Relaxed structures from a DFT study of B on Ga's site at the inversion domain boundary of the type IDB* on (10-10) in GaN (P63mc)

They can include metastable forms and reference structures, such as a clean host or a free molecule. Learned potentials proposed many of the starting structures, and made any amorphous part.

A guest at one site (BGa143N144), relaxed in r2SCAN:
288
Lattice="9.551 0 0 0 10.3685 0 0 0 33.1744" pbc="T T T"
N 3.185 3.18 0.899
N 6.367 3.178 0.925
N 9.55 3.18 0.899
Ga 0 5.134 0.897
Ga 3.184 5.134 0.897
Ga 6.367 5.133 0.909
N -0.001 8.364 0.891
N 3.184 8.364 0.891
N 6.367 8.364 0.897
Ga 3.185 10.319 0.889
Ga 6.367 10.321 0.894
Ga 9.55 10.319 0.889
N 1.592 0.586 1.804
N 4.775 0.589 1.811
N 7.96 0.589 1.811
Ga 1.592 2.54 1.815
Ga 4.765 2.542 1.841
Ga 7.97 2.542 1.841
N 1.592 5.772 1.817
N 4.771 5.768 1.826
N 7.963 5.768 1.826
Ga 1.592 7.724 1.808
Ga 4.773 7.723 1.814
Ga 7.962 7.723 1.814
N 1.592 3.187 3.646
N 1.592 8.355 3.65
Ga 1.592 10.312 3.64
Ga 4.773 10.318 3.649
Ga 7.962 10.318 3.649
N 4.749 3.176 3.701
N 7.986 3.177 3.701
Ga 1.592 5.138 3.659
Ga 4.767 5.133 3.673
Ga 7.968 5.133 3.673
N 4.769 8.36 3.654
N 7.966 8.36 3.654
N 0.003 0.592 4.546
N 3.18 0.592 4.546
N 6.367 0.584 4.559
Ga 0.05 2.536 4.616
Ga 3.133 2.536 4.616
Ga 6.367 2.534 4.574
N 0.007 5.755 4.604
N 3.177 5.755 4.604
N 6.367 5.772 4.569
Ga 0.005 7.718 4.576
Ga 3.179 7.718 4.576
Ga 6.367 7.72 4.556
Ga 0.019 0.015 6.399
Ga 3.165 0.015 6.399
N 6.367 3.189 6.411
Ga 6.367 5.137 6.415
N 0.014 8.43 6.402
N 3.169 8.43 6.402
N 6.367 8.37 6.397
Ga 6.367 10.321 6.404
N 0.233 3.094 6.531
N 2.951 3.094 6.531
Ga 0.054 5.072 6.455
Ga 3.13 5.072 6.455
N 1.592 0.846 7.204
N 4.775 0.59 7.273
N 7.96 0.59 7.273
B 1.592 2.492 7.269
Ga 4.719 2.566 7.276
Ga 8.016 2.566 7.276
N 4.752 5.748 7.279
N 7.983 5.748 7.279
N 1.592 5.813 7.301
Ga 1.592 7.765 7.276
Ga 4.759 7.751 7.267
Ga 7.976 7.751 7.267
N 1.592 2.704 8.934
Ga 1.592 0.734 9.151
Ga 4.779 0.667 9.216
Ga 7.956 0.666 9.216
N 4.779 2.647 9.207
N 7.956 2.647 9.207
Ga 4.772 5.847 9.224
Ga 7.963 5.847 9.224
Ga 1.592 5.868 9.231
N 1.592 7.847 9.218
N 4.771 7.828 9.211
N 7.964 7.828 9.211
Ga 0.032 3.279 9.996
Ga 3.152 3.279 9.996
N 6.367 0.031 10.1
N 0.021 0.057 10.07
N 3.163 0.058 10.07
Ga 6.368 3.28 10.08
N 0.006 5.221 10.103
N 3.178 5.221 10.103
N 6.367 5.223 10.106
Ga 0.004 8.477 10.085
Ga 3.18 8.477 10.085
Ga 6.367 8.454 10.085
Ga 0.009 0.697 11.919
Ga 3.174 0.697 11.919
Ga 6.367 0.691 11.938
N 0.022 2.647 11.869
N 3.162 2.647 11.869
N 6.368 2.639 11.924
Ga 0.001 5.875 11.939
Ga 3.183 5.875 11.939
Ga 6.367 5.874 11.945
N 0 7.829 11.93
N 3.184 7.829 11.93
N 6.368 7.825 11.936
N 1.592 0.049 12.844
N 4.768 0.052 12.839
N 7.967 0.052 12.839
Ga 1.592 3.281 12.825
Ga 4.761 3.275 12.817
Ga 7.974 3.275 12.817
N 4.773 5.23 12.85
N 7.962 5.23 12.85
Ga 1.592 8.463 12.849
Ga 4.774 8.463 12.848
Ga 7.961 8.463 12.848
N 1.592 5.235 12.853
Ga 1.592 0.687 14.684
Ga 4.772 0.687 14.682
Ga 7.963 0.687 14.682
N 1.592 2.641 14.671
N 4.769 2.64 14.666
N 7.967 2.64 14.666
Ga 1.592 5.87 14.692
Ga 4.775 5.868 14.69
Ga 7.96 5.868 14.69
N 1.592 7.824 14.69
N 4.775 7.823 14.689
N 7.96 7.823 14.689
N 0.001 0.047 15.606
N 3.183 0.047 15.606
N 6.367 0.048 15.6
Ga 0.002 3.276 15.599
Ga 3.182 3.276 15.599
Ga 6.368 3.274 15.588
N 0 5.23 15.611
N 3.184 5.23 15.611
N 6.368 5.229 15.607
Ga 0 8.461 15.609
Ga 3.184 8.461 15.609
Ga 6.368 8.461 15.607
Ga 0 0.682 17.447
Ga 3.184 0.682 17.447
Ga 6.367 0.682 17.443
N 0.001 2.636 17.441
N 3.183 2.636 17.441
N 6.368 2.637 17.433
Ga 6.367 5.865 17.448
N 0 7.82 17.449
N 3.184 7.82 17.449
N 6.367 7.82 17.447
Ga 0 5.866 17.451
Ga 3.184 5.866 17.451
N 1.592 0.044 18.369
N 4.777 0.044 18.367
N 7.958 0.044 18.367
Ga 1.592 3.273 18.365
Ga 4.777 3.273 18.362
Ga 7.958 3.273 18.362
N 1.592 5.227 18.371
N 4.776 5.227 18.37
N 7.959 5.227 18.37
Ga 1.592 8.458 18.37
Ga 4.776 8.458 18.369
Ga 7.959 8.458 18.369
Ga 1.592 0.677 20.212
Ga 4.776 0.677 20.211
Ga 7.959 0.677 20.211
N 1.592 2.633 20.207
N 4.776 2.633 20.204
N 7.959 2.633 20.204
Ga 1.592 5.861 20.214
Ga 4.776 5.861 20.213
Ga 7.959 5.861 20.213
N 1.592 7.817 20.21
N 4.776 7.817 20.209
N 7.959 7.817 20.209
N 0 0.041 21.132
N 3.184 0.041 21.132
N 6.367 0.041 21.132
Ga 0 3.274 21.122
Ga 3.184 3.274 21.122
Ga 6.367 3.274 21.122
N 0 5.225 21.134
N 3.184 5.225 21.134
N 6.367 5.225 21.134
Ga 0 8.458 21.125
Ga 3.184 8.458 21.125
Ga 6.367 8.458 21.125
Ga 0 0.675 22.983
Ga 3.184 0.675 22.983
Ga 6.367 0.675 22.983
N 0 2.621 22.966
N 3.184 2.621 22.966
N 6.367 2.621 22.966
Ga 0 5.859 22.985
Ga 3.184 5.859 22.985
Ga 6.367 5.859 22.985
N 0 7.805 22.968
N 3.184 7.805 22.968
N 6.367 7.805 22.967
N 1.592 0.047 23.868
N 4.776 0.047 23.868
N 7.959 0.047 23.868
Ga 1.592 3.249 23.859
Ga 4.776 3.249 23.859
Ga 7.959 3.249 23.859
N 1.592 5.231 23.87
N 4.776 5.231 23.87
N 7.959 5.231 23.87
Ga 1.592 8.433 23.859
Ga 4.776 8.433 23.859
Ga 7.959 8.433 23.859
N 1.592 3.179 25.809
N 4.776 3.179 25.808
N 7.959 3.179 25.808
Ga 1.592 5.161 25.819
Ga 4.776 5.161 25.819
Ga 7.959 5.161 25.819
N 1.592 8.364 25.808
N 4.776 8.364 25.807
N 7.959 8.364 25.807
Ga 1.592 10.346 25.818
Ga 4.776 10.346 25.817
Ga 7.959 10.346 25.817
N 0 0.605 26.709
N 3.184 0.605 26.709
N 6.367 0.605 26.708
Ga 0 2.551 26.695
Ga 3.184 2.551 26.695
Ga 6.367 2.551 26.694
N 0 5.789 26.711
N 3.184 5.789 26.711
N 6.367 5.789 26.71
Ga 0 7.735 26.693
Ga 3.184 7.735 26.693
Ga 6.367 7.735 26.692
N 3.185 3.185 28.547
N 6.367 3.186 28.545
N 9.55 3.185 28.547
N -0.001 8.37 28.543
N 3.184 8.37 28.543
N 6.367 8.37 28.543
Ga -0.001 5.136 28.554
Ga 3.184 5.136 28.554
Ga 6.367 5.136 28.554
Ga 0 10.321 28.552
Ga 3.184 10.321 28.552
Ga 6.367 10.321 28.551
N 1.592 0.594 29.465
N 4.776 0.594 29.467
N 7.959 0.594 29.467
Ga 1.592 2.549 29.466
Ga 4.777 2.549 29.468
Ga 7.958 2.549 29.468
N 1.592 5.777 29.469
N 4.776 5.777 29.471
N 7.959 5.777 29.471
Ga 1.592 7.733 29.462
Ga 4.776 7.733 29.464
Ga 7.959 7.733 29.464
N 1.592 3.183 31.31
N 4.779 3.183 31.314
N 7.956 3.183 31.314
Ga 1.592 5.136 31.31
Ga 4.777 5.137 31.313
Ga 7.958 5.137 31.313
N 1.592 8.367 31.305
N 4.777 8.367 31.306
N 7.958 8.367 31.306
Ga 1.592 10.321 31.306
Ga 4.777 10.322 31.307
Ga 7.958 10.322 31.307
N -0.001 0.59 32.225
N 3.184 0.59 32.225
N 6.367 0.591 32.23
Ga 3.185 2.544 32.231
Ga 6.367 2.546 32.246
Ga 9.549 2.544 32.231
N 0 5.774 32.231
N 3.184 5.774 32.231
N 6.367 5.772 32.239
Ga 0 7.728 32.225
Ga 3.184 7.728 32.225
Ga 6.367 7.728 32.23

A guest at one site (BGa143N144), relaxed in r2SCAN:
288
Lattice="9.551 0 0 0 10.3685 0 0 0 33.1744" pbc="T T T"
N 0 3.199 0.891
N 3.178 3.196 0.897
N 6.373 3.196 0.897
Ga 0 5.153 0.89
Ga 3.181 5.152 0.893
Ga 6.37 5.152 0.893
N 0 8.382 0.894
N 3.179 8.385 0.897
N 6.372 8.385 0.897
Ga 0 10.335 0.911
Ga 3.171 10.339 0.919
Ga 6.38 10.339 0.919
N 4.776 0.607 1.817
Ga 1.584 2.56 1.82
Ga 4.776 2.56 1.808
Ga 7.967 2.56 1.82
N 1.59 5.791 1.812
N 4.776 5.793 1.804
N 7.962 5.791 1.812
Ga 1.589 7.746 1.818
Ga 4.776 7.747 1.809
Ga 7.963 7.746 1.818
N 1.573 0.606 1.862
N 7.979 0.606 1.862
N 4.776 3.207 3.644
Ga 4.776 5.16 3.644
N 4.776 8.385 3.649
N 1.57 3.194 3.661
N 7.981 3.194 3.661
Ga 1.577 5.163 3.656
Ga 7.975 5.163 3.656
N 1.594 8.393 3.654
N 7.957 8.393 3.654
Ga 1.567 10.34 3.722
Ga 4.776 10.34 3.656
Ga 7.984 10.34 3.722
Ga 3.182 2.567 4.55
Ga 6.369 2.567 4.55
N 3.186 0.621 4.56
N 6.366 0.621 4.56
Ga 0 2.511 4.602
N 3.181 5.79 4.556
N 6.37 5.79 4.556
N 0 5.85 4.569
Ga 3.183 7.741 4.559
Ga 6.369 7.741 4.559
Ga 0 7.815 4.593
N 0 0.527 4.817
N 3.164 3.202 6.397
N 6.388 3.202 6.397
N 0 3.259 6.387
Ga 0 5.186 6.397
Ga 3.167 5.163 6.405
Ga 6.385 5.163 6.405
N 3.184 8.408 6.393
N 6.367 8.408 6.393
N 0 8.676 6.397
B 0 10.341 6.394
Ga 3.128 10.345 6.39
Ga 6.424 10.345 6.39
N 1.363 0.519 7.147
N 8.189 0.519 7.148
Ga 1.55 2.528 7.23
Ga 8.001 2.528 7.23
N 4.776 0.597 7.255
Ga 4.776 2.581 7.262
N 4.776 5.778 7.268
N 1.579 5.857 7.253
N 7.972 5.857 7.253
Ga 4.776 7.768 7.273
Ga 1.559 7.858 7.269
Ga 7.992 7.858 7.269
Ga 1.545 0.605 9.145
Ga 8.006 0.605 9.145
Ga 4.776 0.654 9.2
N 1.592 2.587 9.17
N 4.776 2.635 9.205
N 7.96 2.587 9.17
Ga 4.776 5.829 9.212
Ga 1.588 5.86 9.197
Ga 7.964 5.86 9.197
N 1.585 7.835 9.217
N 4.776 7.81 9.216
N 7.966 7.835 9.217
N 0 0.008 10.109
N 3.164 0.021 10.054
N 6.387 0.021 10.054
Ga 0 3.239 10.055
Ga 3.17 3.248 10.064
Ga 6.381 3.248 10.064
N 0 5.193 10.08
N 3.172 5.198 10.084
N 6.38 5.198 10.084
Ga 0 8.442 10.112
Ga 3.185 8.446 10.088
Ga 6.367 8.446 10.088
Ga 0 0.673 11.936
Ga 3.173 0.669 11.911
Ga 6.378 0.669 11.911
N 0 2.622 11.915
N 3.179 2.619 11.917
N 6.372 2.619 11.917
Ga 0 5.841 11.931
Ga 3.181 5.85 11.93
Ga 6.37 5.85 11.93
N 0 7.792 11.945
N 3.183 7.803 11.932
N 6.369 7.803 11.932
N 1.593 0.025 12.845
N 4.776 0.029 12.822
N 7.958 0.025 12.845
Ga 1.591 3.254 12.841
Ga 4.776 3.252 12.833
Ga 7.96 3.254 12.841
N 1.592 5.208 12.849
N 4.776 5.209 12.841
N 7.959 5.208 12.849
Ga 4.776 8.44 12.845
Ga 1.593 8.438 12.853
Ga 7.959 8.438 12.853
Ga 1.593 0.665 14.686
Ga 4.776 0.665 14.673
Ga 7.958 0.665 14.686
N 1.591 2.619 14.684
N 4.776 2.619 14.678
N 7.96 2.619 14.684
Ga 1.592 5.849 14.689
Ga 4.776 5.849 14.684
Ga 7.959 5.849 14.689
N 1.593 7.803 14.694
N 4.776 7.804 14.687
N 7.959 7.803 14.694
N 0 0.028 15.607
N 3.187 0.028 15.604
N 6.364 0.028 15.604
Ga 0 3.257 15.607
Ga 3.185 3.257 15.603
Ga 6.366 3.257 15.603
N 0 5.211 15.61
N 3.185 5.212 15.608
N 6.366 5.211 15.608
Ga 0 8.442 15.612
Ga 3.185 8.442 15.61
Ga 6.366 8.442 15.61
Ga 0 0.667 17.449
Ga 3.185 0.667 17.446
Ga 6.366 0.667 17.446
N 0 2.621 17.448
N 3.184 2.621 17.445
N 6.367 2.621 17.445
Ga 3.184 5.851 17.449
Ga 6.367 5.851 17.449
Ga 0 5.851 17.451
N 0 7.805 17.452
N 3.184 7.806 17.45
N 6.367 7.805 17.45
N 1.593 0.03 18.37
N 4.776 0.03 18.371
N 7.958 0.03 18.37
Ga 1.592 3.26 18.368
Ga 4.775 3.26 18.368
Ga 7.959 3.26 18.368
N 1.592 5.214 18.372
N 4.776 5.214 18.372
N 7.959 5.214 18.372
Ga 1.592 8.445 18.371
Ga 4.775 8.445 18.371
Ga 7.959 8.445 18.371
Ga 1.592 0.668 20.213
Ga 4.775 0.668 20.214
Ga 7.959 0.668 20.213
N 1.592 2.623 20.21
N 4.775 2.623 20.21
N 7.959 2.623 20.21
Ga 1.592 5.852 20.214
Ga 4.775 5.852 20.214
Ga 7.959 5.852 20.214
N 1.592 7.808 20.212
N 4.775 7.807 20.213
N 7.959 7.808 20.212
N 0 0.033 21.134
N 3.184 0.033 21.135
N 6.367 0.033 21.135
Ga 0 3.266 21.125
Ga 3.184 3.266 21.125
Ga 6.367 3.266 21.125
N 0 5.217 21.135
N 3.184 5.217 21.135
N 6.367 5.217 21.135
Ga 0 8.451 21.127
Ga 3.184 8.451 21.127
Ga 6.367 8.451 21.127
Ga 0 0.671 22.985
Ga 3.184 0.671 22.985
Ga 6.367 0.671 22.985
N 0 2.617 22.97
N 3.184 2.617 22.97
N 6.367 2.617 22.97
Ga 0 5.855 22.985
Ga 3.184 5.855 22.985
Ga 6.367 5.855 22.985
N 0 7.801 22.971
N 3.184 7.801 22.971
N 6.367 7.801 22.971
N 1.592 0.045 23.872
N 4.775 0.045 23.872
N 7.959 0.045 23.872
Ga 1.592 3.247 23.861
Ga 4.775 3.247 23.861
Ga 7.959 3.247 23.861
N 1.592 5.228 23.87
N 4.775 5.228 23.87
N 7.959 5.228 23.87
Ga 1.592 8.431 23.862
Ga 4.775 8.431 23.862
Ga 7.959 8.431 23.862
N 1.592 3.181 25.81
N 4.775 3.181 25.81
N 7.959 3.181 25.81
Ga 1.592 5.164 25.818
Ga 4.775 5.164 25.818
Ga 7.959 5.164 25.818
N 1.592 8.366 25.811
N 4.775 8.366 25.811
N 7.959 8.366 25.811
Ga 1.592 10.348 25.821
Ga 4.775 10.348 25.821
Ga 7.959 10.348 25.821
N 0 0.609 26.712
N 3.184 0.609 26.714
N 6.367 0.609 26.714
Ga 0 2.555 26.695
Ga 3.184 2.555 26.696
Ga 6.367 2.555 26.696
N 0 5.794 26.708
N 3.184 5.794 26.709
N 6.367 5.794 26.709
Ga 0 7.739 26.695
Ga 3.184 7.74 26.696
Ga 6.367 7.74 26.696
N 0 3.193 28.544
N 3.185 3.193 28.546
N 6.366 3.193 28.546
N 0 8.378 28.545
N 3.184 8.378 28.546
N 6.367 8.378 28.546
Ga 0 5.144 28.552
Ga 3.184 5.144 28.553
Ga 6.367 5.144 28.553
Ga 0 10.328 28.556
Ga 3.185 10.328 28.559
Ga 6.366 10.328 28.559
N 1.591 0.603 29.473
N 4.775 0.602 29.48
N 7.959 0.603 29.473
Ga 1.592 2.558 29.465
Ga 4.775 2.558 29.469
Ga 7.959 2.558 29.465
N 1.592 5.787 29.466
N 4.775 5.787 29.469
N 7.959 5.787 29.466
Ga 1.592 7.743 29.465
Ga 4.775 7.743 29.468
Ga 7.959 7.743 29.465
N 1.592 3.196 31.306
N 4.776 3.194 31.312
N 7.959 3.196 31.306
Ga 1.592 5.15 31.307
Ga 4.776 5.15 31.31
Ga 7.959 5.15 31.307
N 1.592 8.381 31.307
N 4.776 8.381 31.311
N 7.96 8.381 31.307
Ga 1.591 10.334 31.316
Ga 4.776 10.335 31.326
Ga 7.96 10.334 31.316
N 0 0.604 32.242
N 3.178 0.604 32.247
N 6.374 0.604 32.247
Ga 0 2.558 32.228
Ga 3.181 2.558 32.231
Ga 6.37 2.558 32.232
N 0 5.79 32.225
N 3.182 5.79 32.228
N 6.369 5.79 32.228
Ga 0 7.744 32.228
Ga 3.182 7.745 32.231
Ga 6.369 7.745 32.231

A guest at one site (BGa143N144), relaxed in r2SCAN:
288
Lattice="9.551 0 0 0 10.3685 0 0 0 33.1744" pbc="T T T"
N -0.001 3.198 0.888
N 3.157 3.185 0.942
N 6.393 3.185 0.942
Ga -0.001 5.148 0.892
Ga 3.176 5.141 0.905
Ga 6.374 5.141 0.905
N -0.001 8.367 0.888
N 3.178 8.371 0.893
N 6.372 8.371 0.893
Ga -0.001 10.321 0.885
Ga 3.178 10.327 0.895
Ga 6.372 10.327 0.895
N 1.584 0.602 1.801
N 4.775 0.593 1.803
N 7.965 0.602 1.801
Ga 4.775 2.546 1.821
N 1.586 5.771 1.832
N 4.775 5.781 1.806
N 7.964 5.771 1.832
Ga 1.587 7.738 1.821
Ga 4.775 7.733 1.802
Ga 7.963 7.738 1.821
Ga 1.541 2.548 1.863
Ga 8.008 2.548 1.863
Ga 4.775 5.142 3.643
N 1.578 8.43 3.646
N 4.775 8.368 3.642
N 7.972 8.43 3.646
Ga 4.775 10.328 3.64
Ga 1.562 0.036 3.655
Ga 7.988 0.036 3.655
N 4.775 3.184 3.657
Ga 1.546 5.092 3.667
Ga 8.004 5.092 3.667
N 1.368 3.103 3.768
N 8.182 3.103 3.768
N -0.001 0.875 4.545
B -0.001 2.546 4.545
N 3.163 5.766 4.54
N 6.387 5.766 4.54
Ga 3.167 7.731 4.534
Ga 6.383 7.731 4.534
Ga -0.001 7.752 4.541
N 3.184 0.603 4.55
N 6.366 0.603 4.55
Ga 3.131 2.546 4.555
Ga 6.419 2.546 4.555
N -0.001 5.822 4.552
N -0.001 3.111 6.107
Ga -0.001 5.091 6.342
Ga -0.001 0.028 6.35
N 3.185 3.206 6.378
N 6.365 3.206 6.378
Ga 3.179 5.147 6.395
Ga 6.371 5.147 6.395
N -0.001 8.437 6.361
N 3.18 8.374 6.377
N 6.37 8.374 6.377
Ga 3.185 10.32 6.39
Ga 6.365 10.32 6.39
Ga 1.564 2.559 7.179
Ga 7.986 2.559 7.179
Ga 1.575 7.757 7.25
Ga 7.975 7.757 7.25
N 1.594 0.59 7.257
N 4.775 0.582 7.268
N 7.956 0.59 7.257
Ga 4.775 2.565 7.253
N 1.567 5.756 7.259
N 4.775 5.774 7.27
N 7.983 5.756 7.259
Ga 4.775 7.753 7.261
N 1.575 2.658 9.148
N 7.975 2.658 9.148
Ga 1.588 0.673 9.197
Ga 4.775 0.659 9.213
Ga 7.962 0.673 9.197
N 4.775 2.64 9.197
Ga 1.585 5.84 9.206
Ga 4.775 5.845 9.216
Ga 7.965 5.84 9.206
N 1.589 7.821 9.195
N 4.775 7.827 9.206
N 7.961 7.821 9.195
N -0.001 0.036 10.091
N 3.176 0.035 10.092
N 6.374 0.035 10.092
Ga -0.001 3.273 10.069
Ga 3.173 3.27 10.058
Ga 6.377 3.27 10.058
N -0.001 5.216 10.104
N 3.179 5.214 10.094
N 6.371 5.214 10.094
Ga -0.001 8.457 10.079
Ga 3.178 8.456 10.079
Ga 6.372 8.456 10.079
Ga -0.001 0.682 11.935
Ga 3.18 0.684 11.935
Ga 6.37 0.683 11.935
N -0.001 2.633 11.919
N 3.177 2.634 11.913
N 6.373 2.634 11.913
Ga -0.001 5.869 11.941
Ga 3.181 5.866 11.937
Ga 6.369 5.866 11.937
N -0.001 7.82 11.929
N 3.182 7.818 11.929
N 6.369 7.818 11.929
N 4.775 0.041 12.847
Ga 1.59 3.269 12.843
Ga 4.775 3.268 12.833
Ga 7.96 3.269 12.843
N 4.775 5.223 12.848
Ga 1.591 8.454 12.85
Ga 4.775 8.453 12.846
Ga 7.959 8.454 12.85
N 1.591 0.04 12.852
N 7.959 0.04 12.852
N 1.591 5.224 12.854
N 7.959 5.224 12.854
Ga 1.591 0.678 14.692
Ga 4.775 0.679 14.689
Ga 7.959 0.678 14.692
N 1.591 2.632 14.686
N 4.775 2.633 14.68
N 7.959 2.632 14.686
Ga 1.592 5.862 14.694
Ga 4.775 5.862 14.691
Ga 7.959 5.862 14.694
N 1.591 7.816 14.692
N 4.775 7.816 14.689
N 7.959 7.816 14.692
N 0 0.04 15.614
N 3.184 0.04 15.612
N 6.366 0.04 15.612
Ga 0 3.269 15.61
Ga 3.184 3.269 15.607
Ga 6.366 3.269 15.607
N 0 5.224 15.614
N 3.184 5.223 15.613
N 6.366 5.223 15.613
Ga 0 8.454 15.613
Ga 3.184 8.454 15.611
Ga 6.366 8.454 15.611
N 3.184 2.631 17.449
N 6.366 2.631 17.449
Ga 0 0.677 17.454
Ga 3.184 0.676 17.453
Ga 6.367 0.676 17.453
N 0 2.631 17.451
Ga 0 5.861 17.455
Ga 3.184 5.86 17.454
Ga 6.367 5.86 17.454
N 0 7.815 17.453
N 3.183 7.815 17.452
N 6.367 7.815 17.452
N 1.592 0.039 18.375
N 4.775 0.039 18.375
N 7.958 0.039 18.375
Ga 1.592 3.269 18.372
Ga 4.775 3.269 18.372
Ga 7.958 3.269 18.372
N 1.592 5.223 18.376
N 4.775 5.223 18.376
N 7.958 5.223 18.376
Ga 1.592 8.453 18.374
Ga 4.775 8.453 18.373
Ga 7.959 8.453 18.374
Ga 1.592 0.674 20.218
Ga 4.775 0.674 20.218
Ga 7.959 0.674 20.218
N 1.592 2.629 20.214
N 4.775 2.629 20.214
N 7.959 2.629 20.214
Ga 1.592 5.858 20.219
Ga 4.775 5.858 20.219
Ga 7.959 5.858 20.219
N 1.592 7.813 20.215
N 4.775 7.813 20.215
N 7.959 7.813 20.215
N 0 0.038 21.139
N 3.183 0.038 21.138
N 6.367 0.038 21.138
Ga 0 3.271 21.13
Ga 3.183 3.271 21.13
Ga 6.367 3.271 21.13
N 0 5.222 21.139
N 3.183 5.222 21.139
N 6.367 5.222 21.139
Ga 0 8.455 21.13
Ga 3.183 8.455 21.13
Ga 6.367 8.455 21.13
Ga 0 0.674 22.989
Ga 3.183 0.674 22.989
Ga 6.367 0.674 22.989
N 0 2.62 22.974
N 3.183 2.62 22.974
N 6.367 2.62 22.974
Ga 0 5.857 22.99
Ga 3.183 5.857 22.99
Ga 6.367 5.857 22.99
N 0 7.803 22.973
N 3.183 7.803 22.973
N 6.367 7.803 22.973
N 1.592 0.046 23.874
N 4.775 0.046 23.873
N 7.959 0.046 23.874
Ga 1.592 3.248 23.866
Ga 4.775 3.248 23.866
Ga 7.958 3.248 23.866
N 1.592 5.23 23.875
N 4.775 5.23 23.875
N 7.959 5.23 23.875
Ga 1.592 8.433 23.864
Ga 4.775 8.433 23.864
Ga 7.959 8.433 23.864
N 1.593 3.181 25.816
N 4.775 3.181 25.815
N 7.958 3.181 25.816
Ga 1.592 5.162 25.824
Ga 4.775 5.162 25.824
Ga 7.958 5.162 25.824
N 1.592 8.365 25.812
N 4.775 8.365 25.812
N 7.958 8.365 25.812
Ga 1.592 10.347 25.822
Ga 4.775 10.347 25.822
Ga 7.958 10.347 25.822
N 0 0.608 26.712
N 3.184 0.608 26.714
N 6.366 0.608 26.714
Ga 0 2.553 26.7
Ga 3.185 2.553 26.703
Ga 6.365 2.553 26.703
N 0 5.791 26.714
N 3.184 5.791 26.716
N 6.366 5.791 26.716
Ga 0 7.737 26.696
Ga 3.184 7.737 26.697
Ga 6.366 7.737 26.697
N 0 8.373 28.546
N 3.185 8.373 28.547
N 6.365 8.373 28.547
N 0 3.188 28.552
N 3.187 3.189 28.555
N 6.363 3.189 28.555
Ga 0 5.139 28.557
Ga 3.185 5.139 28.559
Ga 6.365 5.139 28.559
Ga 0 10.324 28.555
Ga 3.185 10.325 28.557
Ga 6.365 10.325 28.557
N 1.592 0.598 29.468
N 4.775 0.598 29.474
N 7.958 0.598 29.468
Ga 1.593 2.553 29.471
Ga 4.775 2.554 29.486
Ga 7.957 2.553 29.471
N 1.592 5.782 29.471
N 4.775 5.78 29.478
N 7.959 5.782 29.471
Ga 1.592 7.737 29.464
Ga 4.775 7.737 29.47
Ga 7.958 7.737 29.464
N 1.593 3.188 31.315
N 4.775 3.186 31.34
N 7.957 3.188 31.315
Ga 1.591 5.141 31.311
Ga 4.775 5.141 31.321
Ga 7.959 5.141 31.311
N 1.592 8.373 31.305
N 4.775 8.373 31.312
N 7.958 8.373 31.305
Ga 1.593 10.327 31.308
Ga 4.775 10.329 31.315
Ga 7.957 10.327 31.308
N -0.001 0.596 32.223
N 3.181 0.598 32.232
N 6.369 0.598 32.232
Ga -0.001 2.549 32.231
N -0.001 5.782 32.228
N 3.18 5.778 32.237
N 6.37 5.778 32.237
Ga -0.001 7.735 32.223
Ga 3.181 7.733 32.229
Ga 6.369 7.733 32.229
Ga 3.172 2.551 32.258
Ga 6.378 2.551 32.258
